Relaxed surfaces of HfSc3Al2Tc2 (Pn-3m)

Miller indices refer to the conventional cell with roughly a = 6.6 Å. A slab's termination, or an adsorbate's site, needn't be the most stable one. Unless it was free, the lattice is the bulk crystal's, which may come from another functional.

A (110) slab (12 Al, 6 Hf, 18 Sc and 12 Tc atoms), relaxed in r2SCAN with the first 16 atoms held:
48
Lattice="6.5933 0 0 0 9.3244 0 0 0 26.6555" pbc="T T F"
Sc 1.648 0 12.162
Hf 4.945 0 12.162
Tc 0 2.331 12.162
Al 3.297 2.331 12.162
Hf 1.648 4.662 12.162
Sc 4.945 4.662 12.162
Tc 0 6.993 12.162
Al 3.297 6.993 12.162
Al 0 0 14.493
Tc 3.297 0 14.493
Sc 1.648 2.331 14.493
Sc 4.945 2.331 14.493
Al 0 4.662 14.493
Tc 3.297 4.662 14.493
Sc 1.648 6.993 14.493
Sc 4.945 6.993 14.493
Sc 5.009 0 7.359
Sc 1.584 4.662 7.359
Hf 1.627 0 7.541
Al 3.297 2.331 7.532
Hf 4.966 4.662 7.541
Al 3.297 6.993 7.532
Tc 0 2.331 7.744
Tc 0 6.993 7.744
Tc 3.314 0 9.762
Al 6.528 0 9.78
Al 0.065 4.662 9.78
Tc 3.28 4.662 9.762
Sc 1.636 2.309 9.851
Sc 4.957 2.353 9.851
Sc 1.636 7.016 9.851
Sc 4.957 6.971 9.851
Hf 1.68 0 16.787
Sc 4.94 0 16.812
Sc 1.653 4.662 16.812
Hf 4.913 4.662 16.787
Tc 0 2.331 16.903
Al 3.297 2.331 16.888
Tc 0 6.993 16.903
Al 3.297 6.993 16.888
Tc 3.193 0 18.883
Tc 3.4 4.662 18.883
Al 0.088 0 19.075
Al 6.505 4.662 19.075
Sc 4.919 2.282 19.232
Sc 1.675 2.381 19.232
Sc 1.675 6.944 19.232
Sc 4.919 7.043 19.232

A (111) slab (24 Al, 12 Hf, 36 Sc and 24 Tc atoms), relaxed in r2SCAN with the first 32 atoms held:
96
Lattice="9.3244 0 0 0 16.1503 0 0 0 25.4683" pbc="T T F"
Al 2.331 1.346 11.307
Al 6.993 1.346 11.307
Al 0 5.383 11.307
Al 4.662 5.383 11.307
Al 2.331 9.421 11.307
Al 6.993 9.421 11.307
Al 0 13.459 11.307
Al 4.662 13.459 11.307
Hf 0 0 12.258
Sc 4.662 0 12.258
Sc 2.331 4.038 12.258
Sc 6.993 4.038 12.258
Sc 0 8.075 12.258
Hf 4.662 8.075 12.258
Sc 2.331 12.113 12.258
Sc 6.993 12.113 12.258
Tc 0 2.692 13.21
Tc 4.662 2.692 13.21
Tc 2.331 6.729 13.21
Tc 6.993 6.729 13.21
Tc 0 10.767 13.21
Tc 4.662 10.767 13.21
Tc 2.331 14.804 13.21
Tc 6.993 14.804 13.21
Sc 2.331 1.346 14.162
Sc 6.993 1.346 14.162
Hf 0 5.383 14.162
Sc 4.662 5.383 14.162
Sc 2.331 9.421 14.162
Sc 6.993 9.421 14.162
Sc 0 13.459 14.162
Hf 4.662 13.459 14.162
Al 2.444 12.155 6.979
Sc 3.989 15.931 7.054
Al 4.103 2.553 7.607
Al 4.666 10.748 7.586
Al 0.102 10.992 7.593
Al 2.26 6.619 7.82
Al 7.192 6.685 7.834
Al 6.825 14.912 7.752
Sc 6.887 1.577 8.356
Sc 4.725 5.324 8.385
Sc 2.327 9.4 8.449
Sc 7.062 9.456 8.407
Sc 0.059 13.688 8.39
Hf 0.047 5.108 8.515
Hf 4.641 13.365 8.531
Al 2.069 1.32 8.713
Tc 0.026 7.881 9.185
Tc 2.436 3.98 9.326
Tc 4.688 8.048 9.325
Tc 7.039 12.147 9.29
Tc 4.679 16.128 9.415
Tc 9.204 0.048 9.493
Tc 6.992 4.107 9.467
Tc 2.302 12.056 9.5
Sc 2.313 14.86 10.225
Sc 9.307 2.665 10.326
Hf 4.625 2.726 10.368
Sc 4.695 10.729 10.38
Hf 9.304 10.766 10.355
Sc 7.013 14.762 10.445
Sc 2.341 6.732 10.454
Sc 6.997 6.73 10.46
Al 0.007 0.004 15.1
Al 4.657 0 15.134
Al 2.325 4.038 15.13
Al 6.996 4.037 15.13
Al 0.001 8.073 15.133
Al 4.659 8.076 15.103
Al 2.332 12.111 15.13
Al 6.995 12.108 15.133
Sc -0.001 2.699 16.135
Hf 4.661 2.69 16.14
Sc 2.327 6.726 16.142
Sc 6.996 6.726 16.136
Sc 4.664 10.776 16.132
Sc 2.339 14.795 16.133
Sc 6.988 14.801 16.125
Hf 0.003 10.768 16.16
Tc 0.002 5.392 16.826
Tc 4.669 13.46 16.826
Tc 2.319 1.337 16.883
Tc 7.002 1.333 16.88
Tc 4.664 5.402 16.878
Tc 2.353 9.412 16.881
Tc 6.978 9.414 16.882
Tc 9.322 13.476 16.884
Hf 4.656 8.101 17.876
Hf 0.002 16.118 17.871
Sc 4.656 0.109 17.993
Sc 2.439 3.998 17.991
Sc 6.891 3.988 17.991
Sc 0.001 8.16 17.994
Sc 2.282 12.065 17.994
Sc 7.051 12.063 17.992

A (100) slab (8 Al, 4 Hf, 12 Sc and 8 Tc atoms), relaxed in r2SCAN with the first 16 atoms held:
32
Lattice="6.5933 0 0 0 6.5933 0 0 0 26.5383" pbc="T T F"
Hf 1.648 1.648 10.797
Sc 4.945 1.648 10.797
Sc 1.648 4.945 10.797
Sc 4.945 4.945 10.797
Tc 0 0 12.445
Al 3.297 0 12.445
Al 0 3.297 12.445
Tc 3.297 3.297 12.445
Sc 1.648 1.648 14.093
Sc 4.945 1.648 14.093
Sc 1.648 4.945 14.093
Hf 4.945 4.945 14.093
Al 0 0 15.742
Tc 3.297 0 15.742
Tc 0 3.297 15.742
Al 3.297 3.297 15.742
Sc 1.648 1.648 7.511
Sc 4.945 1.648 7.516
Sc 1.648 4.945 7.516
Hf 4.945 4.945 7.648
Tc 3.293 0.004 9.021
Tc 0.004 3.293 9.021
Al 0.023 0.023 9.144
Al 3.273 3.273 9.144
Hf 1.648 1.648 17.213
Sc 4.945 1.648 17.494
Sc 1.648 4.945 17.494
Sc 4.945 4.945 17.603
Tc 0.264 0.264 18.893
Tc 3.033 3.033 18.893
Al 2.992 0.304 19.188
Al 0.304 2.992 19.188

A (210) slab (16 Al, 8 Hf, 24 Sc and 16 Tc atoms), relaxed in r2SCAN with the first 20 atoms held:
64
Lattice="6.5933 0 0 0 14.7431 0 0 0 26.7945" pbc="T T F"
Tc 0 4.423 11.923
Al 3.297 4.423 11.923
Al 0 11.794 11.923
Tc 3.297 11.794 11.923
Sc 1.648 6.634 12.66
Hf 4.945 6.634 12.66
Sc 1.648 14.006 12.66
Sc 4.945 14.006 12.66
Al 0 1.474 13.397
Tc 3.297 1.474 13.397
Tc 0 8.846 13.397
Al 3.297 8.846 13.397
Sc 1.648 3.686 14.134
Sc 4.945 3.686 14.134
Hf 1.648 11.057 14.134
Sc 4.945 11.057 14.134
Al 0 5.897 14.872
Tc 3.297 5.897 14.872
Tc 0 13.269 14.872
Al 3.297 13.269 14.872
Al 6.304 12.803 7.475
Tc 3.54 13.229 7.864
Sc 1.661 0.574 8.155
Sc 4.973 0.626 8.2
Sc 4.9 8.144 8.285
Hf 1.616 8.415 8.431
Al 3.485 10.526 8.652
Al 0.09 2.843 9.009
Tc 6.458 10.297 8.988
Tc 3.194 2.764 9.158
Sc 1.69 5.161 9.626
Sc 4.911 5.075 9.666
Sc 1.65 12.481 9.663
Hf 4.96 12.575 9.845
Tc 0.056 0.001 10.447
Al 6.574 7.341 10.447
Tc 3.256 7.353 10.357
Al 3.265 14.723 10.362
Sc 4.899 9.584 11.144
Hf 1.689 2.179 11.198
Sc 4.928 2.175 11.186
Sc 1.653 9.619 11.167
Hf 4.973 0.725 15.638
Sc 1.624 8.116 15.585
Sc 4.965 8.131 15.61
Sc 1.652 0.712 15.651
Al 3.329 2.969 16.35
Tc 3.235 10.293 16.343
Tc 0.022 2.957 16.433
Al 0.091 10.344 16.424
Sc 4.946 12.451 16.94
Hf 1.616 5.148 17.058
Sc 1.688 12.563 17.142
Sc 5.01 5.24 17.173
Tc 0.075 7.436 17.647
Tc 3.522 0.026 17.784
Al 3.18 7.409 17.806
Al 6.428 14.558 17.994
Sc 1.695 1.976 18.453
Sc 4.982 2.15 18.49
Hf 4.927 9.61 18.471
Sc 1.618 9.685 18.694
Tc 6.382 11.651 18.908
Al 3.637 12.068 19.306

A (221) slab (20 Al, 10 Hf, 30 Sc and 20 Tc atoms), relaxed in r2SCAN with the first 36 atoms held:
80
Lattice="9.3244 0 0 4.6622 13.9866 0 0 0 27.0878" pbc="T T F"
Hf 4.662 3.885 11.346
Sc 9.324 3.885 11.346
Sc 6.993 10.878 11.346
Sc 11.655 10.878 11.346
Tc 2.331 5.439 11.896
Tc 6.993 5.439 11.896
Al 4.662 12.432 11.896
Al 9.324 12.432 11.896
Sc 2.331 0 12.445
Sc 6.993 0 12.445
Sc 4.662 6.993 12.445
Hf 9.324 6.993 12.445
Tc 4.662 1.554 12.994
Tc 9.324 1.554 12.994
Al 6.993 8.547 12.994
Al 11.655 8.547 12.994
Sc 2.331 3.108 13.544
Sc 6.993 3.108 13.544
Hf 4.662 10.101 13.544
Sc 9.324 10.101 13.544
Al 4.662 4.662 14.093
Al 9.324 4.662 14.093
Tc 6.993 11.655 14.093
Tc 11.655 11.655 14.093
Sc 2.331 6.216 14.643
Sc 6.993 6.216 14.643
Sc 4.662 13.21 14.643
Hf 9.324 13.21 14.643
Al 2.331 0.777 15.192
Al 6.993 0.777 15.192
Tc 4.662 7.77 15.192
Tc 9.324 7.77 15.192
Sc 4.662 2.331 15.742
Hf 9.324 2.331 15.742
Sc 6.993 9.324 15.742
Sc 11.655 9.324 15.742
Al 8.922 0.226 7.723
Sc 6.325 1.542 7.987
Sc 2.463 1.216 8.128
Tc 8.875 2.6 8.768
Al 7.307 10.409 8.773
Tc 4.362 3.175 8.898
Sc 2.152 4.603 9.058
Sc 7.06 4.579 9.088
Sc 4.562 11.511 9.13
Hf 9.689 11.834 9.164
Al 4.562 6.12 9.665
Al 9.299 6.376 9.739
Tc 7.102 13.034 9.697
Tc 11.769 13.43 9.688
Sc 11.652 7.985 10.126
Sc 6.898 7.828 10.162
Sc 4.62 0.759 10.307
Hf 9.444 0.714 10.36
Al 7.078 2.259 10.723
Tc 9.268 9.4 10.708
Al 2.403 2.368 10.788
Tc 4.666 9.383 10.916
Tc 6.992 3.82 16.227
Al 9.214 10.866 16.257
Al 4.575 10.951 16.327
Tc 2.409 3.852 16.422
Sc 11.502 12.469 16.714
Hf 4.749 5.406 16.829
Sc 7.03 12.453 16.768
Sc 9.287 5.211 16.991
Tc 4.57 0.13 17.342
Al 2.338 6.759 17.407
Tc 13.836 13.579 17.421
Al 7.065 7.078 17.487
Hf 9.502 8.588 17.845
Sc 7.026 1.689 17.955
Sc 4.584 8.599 18.013
Sc 1.86 1.264 18.077
Tc 7.322 10.002 18.236
Al 4.22 2.857 18.261
Tc 12.258 10.621 18.347
Hf 5.327 11.534 19.036
Sc 9.15 11.89 18.968
Al 12.068 12.97 19.356

A (310) slab (20 Al, 10 Hf, 30 Sc and 20 Tc atoms), relaxed in r2SCAN with the first 32 atoms held:
80
Lattice="6.5933 0 0 0 20.8499 0 0 0 24.3825" pbc="T T F"
Tc 0 1.042 10.627
Al 3.297 1.042 10.627
Sc 1.648 6.255 10.627
Sc 4.945 6.255 10.627
Tc 0 11.467 10.627
Al 3.297 11.467 10.627
Sc 1.648 16.68 10.627
Sc 4.945 16.68 10.627
Sc 1.648 3.127 11.67
Hf 4.945 3.127 11.67
Al 0 8.34 11.67
Tc 3.297 8.34 11.67
Hf 1.648 13.552 11.67
Sc 4.945 13.552 11.67
Al 0 18.765 11.67
Tc 3.297 18.765 11.67
Sc 1.648 0 12.712
Sc 4.945 0 12.712
Tc 0 5.212 12.712
Al 3.297 5.212 12.712
Sc 1.648 10.425 12.712
Sc 4.945 10.425 12.712
Tc 0 15.637 12.712
Al 3.297 15.637 12.712
Al 0 2.085 13.755
Tc 3.297 2.085 13.755
Hf 1.648 7.297 13.755
Sc 4.945 7.297 13.755
Al 0 12.51 13.755
Tc 3.297 12.51 13.755
Sc 1.648 17.722 13.755
Hf 4.945 17.722 13.755
Al 6.349 9.963 7.44
Al 0.244 20.388 7.44
Sc 4.914 5.246 7.597
Sc 1.679 15.671 7.597
Hf 1.628 5.406 7.759
Tc 3.507 10.257 7.836
Hf 4.965 15.83 7.759
Tc 3.086 20.682 7.836
Al 3.419 7.512 8.327
Al 3.174 17.937 8.327
Sc 4.904 1.945 8.441
Sc 1.66 1.982 8.434
Sc 1.689 12.37 8.441
Sc 4.933 12.407 8.434
Tc 6.501 7.3 8.57
Tc 0.092 17.725 8.57
Tc 3.271 4.159 9.507
Tc 3.323 14.584 9.507
Al 6.572 4.073 9.581
Sc 1.651 9.369 9.564
Al 0.021 14.498 9.581
Sc 4.943 19.794 9.564
Hf 4.946 9.382 9.714
Hf 1.647 19.807 9.714
Sc 1.641 4.147 14.631
Sc 4.953 14.572 14.631
Sc 4.927 4.181 14.832
Al 3.268 9.457 14.8
Sc 1.667 14.606 14.832
Al 3.325 19.882 14.8
Tc 6.586 9.374 14.865
Tc 0.007 19.799 14.865
Hf 1.638 1.126 15.827
Tc 3.077 6.241 15.798
Hf 4.955 11.55 15.827
Tc 3.516 16.666 15.798
Sc 5.015 1.158 15.97
Al 0.159 6.058 15.95
Sc 1.578 11.583 15.97
Al 6.434 16.483 15.95
Tc 0.213 3.17 16.522
Tc 6.38 13.595 16.522
Sc 4.914 8.153 16.708
Sc 1.679 18.578 16.708
Sc 1.619 8.295 16.766
Sc 4.974 18.72 16.766
Al 2.952 3.52 16.926
Al 3.641 13.945 16.926

A (321) slab (24 Al, 12 Hf, 36 Sc and 24 Tc atoms), relaxed in r2SCAN with the first 32 atoms held:
96
Lattice="11.42 0 0 3.8067 14.2432 0 0 0 24.6918" pbc="T T F"
Tc 1.903 4.069 11.024
Sc 4.758 4.069 11.024
Al 7.613 4.069 11.024
Sc 10.468 4.069 11.024
Al 3.807 11.191 11.024
Sc 6.662 11.191 11.024
Tc 9.517 11.191 11.024
Sc 12.372 11.191 11.024
Sc 2.855 1.526 11.905
Tc 5.71 1.526 11.905
Sc 8.565 1.526 11.905
Al 11.42 1.526 11.905
Hf 4.758 8.648 11.905
Al 7.613 8.648 11.905
Hf 10.468 8.648 11.905
Tc 13.323 8.648 11.905
Sc 2.855 6.104 12.786
Tc 5.71 6.104 12.786
Sc 8.565 6.104 12.786
Al 11.42 6.104 12.786
Sc 4.758 13.226 12.786
Al 7.613 13.226 12.786
Sc 10.468 13.226 12.786
Tc 13.323 13.226 12.786
Hf 0.952 3.561 13.667
Al 3.807 3.561 13.667
Hf 6.662 3.561 13.667
Tc 9.517 3.561 13.667
Sc 2.855 10.682 13.667
Tc 5.71 10.682 13.667
Sc 8.565 10.682 13.667
Al 11.42 10.682 13.667
Sc 8.569 0.306 7.515
Sc 4.677 7.242 7.503
Sc 2.851 0.006 7.557
Al 7.488 6.888 7.605
Sc 10.399 7.098 7.58
Al 15.149 14.012 7.607
Tc 2.101 6.851 7.894
Tc 9.633 14.097 7.938
Al 11.494 4.604 8.322
Sc 4.839 11.507 8.313
Sc 10.556 11.678 8.278
Hf 8.637 4.474 8.411
Hf 2.974 4.554 8.444
Al 7.7 11.804 8.414
Tc 5.796 4.762 8.519
Tc 13.346 12.051 8.517
Sc 0.958 2.008 9.229
Al 3.884 2.012 9.216
Sc 6.686 2.09 9.242
Sc 8.491 9.147 9.203
Sc 2.816 9.198 9.211
Tc 9.536 2.062 9.334
Al 11.381 9.153 9.273
Tc 5.636 9.111 9.379
Tc 5.733 13.713 10.045
Al 11.413 13.719 10.025
Tc 9.516 6.609 10.067
Al 3.772 6.675 10.095
Sc 6.618 6.608 10.2
Sc 12.397 6.598 10.173
Hf 8.62 13.739 10.212
Hf 14.244 13.748 10.191
Sc 4.824 1.012 14.485
Sc 10.454 1.013 14.538
Sc 6.669 8.132 14.526
Sc 12.448 8.137 14.51
Tc 1.92 1.045 14.627
Al 3.891 8.2 14.583
Tc 9.554 8.197 14.562
Al 7.65 1.064 14.661
Tc 1.868 5.542 15.376
Sc 4.709 5.583 15.395
Sc 10.439 5.607 15.443
Hf 6.585 12.742 15.377
Tc 9.457 12.705 15.381
Hf 12.314 12.687 15.376
Al 7.496 5.496 15.58
Al 3.689 12.671 15.561
Tc 5.826 2.858 16.095
Tc 13.366 9.954 16.184
Al 11.529 3.106 16.288
Al 7.614 10.255 16.316
Sc 8.596 3.014 16.444
Sc 2.946 3.156 16.408
Sc 10.481 10.341 16.417
Sc 4.697 10.162 16.459
Tc 9.287 0.476 16.761
Tc 5.479 7.709 16.779
Hf 8.663 7.724 16.904
Al 3.891 0.533 17.023
Sc 0.995 0.541 17.105
Hf 2.908 7.474 17.052
Al 11.495 7.771 17.099
Sc 6.712 0.229 17.194

A (211) slab (32 Al, 16 Hf, 48 Sc and 32 Tc atoms), relaxed in r2SCAN:
128
Lattice="11.42 0 0 0 18.6487 0 0 0 25.7669" pbc="T T F"
Sc 6.853 0.088 7.548
Sc 1.3 18.244 7.555
Hf 0.855 13.917 7.721
Al 3.706 14.097 7.731
Hf 6.55 13.853 7.865
Tc 9.615 18.475 7.909
Tc 9.654 14.073 7.972
Al 4.106 0.873 8.06
Sc 5.524 3.371 8.355
Al 7.985 16.279 8.371
Sc 10.747 2.363 8.607
Sc 4.577 7.322 8.701
Sc 10.246 11.607 8.701
Sc 4.512 11.541 8.809
Sc 4.88 16.424 8.844
Tc 1.947 1.829 8.888
Al 8.028 2.113 8.887
Al 7.422 7.119 8.949
Sc 10.379 7.063 8.929
Al 7.309 11.394 8.959
Tc 2.011 16.122 8.982
Tc 1.618 11.796 9.115
Sc 10.657 16.214 9.11
Tc 1.976 7.308 9.166
Sc 2.737 4.699 9.783
Tc 5.794 0.092 10.047
Sc 8.48 4.687 10.039
Al 0.033 0.097 10.065
Al 0.06 9.457 10.079
Al 11.339 4.66 10.167
Tc 5.584 4.886 10.193
Tc 5.715 9.364 10.235
Tc 5.578 13.878 10.226
Hf 8.666 18.463 10.216
Hf 8.603 9.3 10.342
Hf 2.852 9.398 10.329
Al 11.222 13.709 10.293
Sc 8.465 13.926 10.264
Hf 2.798 18.444 10.28
Sc 2.679 13.905 10.37
Al 3.989 2.359 10.785
Al 3.672 6.87 11.317
Sc 1.06 2.319 11.431
Sc 6.743 2.342 11.403
Tc 9.593 2.339 11.371
Sc 6.697 16.264 11.425
Sc 0.87 7.045 11.503
Tc 9.448 6.953 11.512
Sc 6.557 7.049 11.569
Tc 9.449 11.619 11.619
Al 3.864 16.183 11.55
Sc 6.618 11.602 11.684
Al 3.818 11.65 11.673
Sc 0.955 16.21 11.664
Tc 9.539 16.165 11.653
Sc 0.881 11.619 11.802
Tc 1.848 4.665 12.643
Hf 4.696 4.56 12.721
Sc 4.777 0.052 12.755
Hf 10.421 4.613 12.792
Al 7.573 4.684 12.786
Al 7.612 18.627 12.786
Sc 10.525 18.565 12.824
Sc 4.701 9.241 12.943
Tc 1.896 9.267 12.908
Tc 1.911 18.591 12.859
Al 7.614 9.303 12.981
Sc 10.45 9.377 13.012
Hf 4.806 13.937 12.975
Hf 10.531 13.884 13.046
Al 7.654 14.008 12.981
Tc 1.958 13.989 13.124
Sc 2.926 2.295 13.965
Tc 5.778 2.294 14.148
Sc 8.609 2.277 14.082
Al 11.408 2.326 14.094
Tc 5.688 6.841 14.113
Sc 2.852 6.886 14.103
Al 11.363 6.859 14.216
Sc 8.67 16.373 14.198
Sc 8.53 6.939 14.342
Sc 2.747 11.643 14.336
Tc 5.778 16.278 14.255
Sc 2.936 16.37 14.263
Tc 5.634 11.663 14.396
Sc 8.483 11.667 14.364
Al 0.134 16.195 14.45
Al 11.238 11.683 14.981
Hf 0.954 0.073 15.438
Sc 1.127 4.58 15.397
Hf 6.623 18.624 15.425
Tc 9.512 0.039 15.532
Al 4.005 4.385 15.474
Sc 6.761 4.601 15.503
Tc 9.648 4.554 15.541
Hf 1.009 9.119 15.487
Hf 6.56 9.139 15.551
Al 3.887 13.985 15.6
Tc 9.643 14.21 15.574
Al 3.747 0.133 15.688
Al 3.774 9.421 15.702
Tc 9.433 9.417 15.72
Sc 6.747 14.012 15.728
Sc 1.07 14.024 15.984
Tc 1.831 16.633 16.601
Tc 2.189 2.471 16.652
Sc 4.569 6.889 16.657
Al 7.917 2.07 16.808
Tc 1.795 6.797 16.784
Sc 4.847 16.387 16.838
Al 7.805 16.444 16.818
Sc 10.346 7.099 16.923
Tc 1.859 11.154 16.879
Al 7.198 11.437 16.88
Sc 10.715 2.217 16.958
Sc 4.981 2.283 17.066
Sc 10.65 16.646 17.066
Sc 4.479 11.687 17.16
Al 7.241 6.954 17.396
Sc 9.703 12.695 17.412
Al 11.121 10.197 17.707
Tc 5.573 4.748 17.795
Hf 8.677 4.528 17.901
Tc 5.611 9.15 17.858
Hf 2.952 4.593 18.046
Al 0.1 4.773 18.035
Sc 2.507 8.92 18.212
Sc 8.374 9.412 18.219
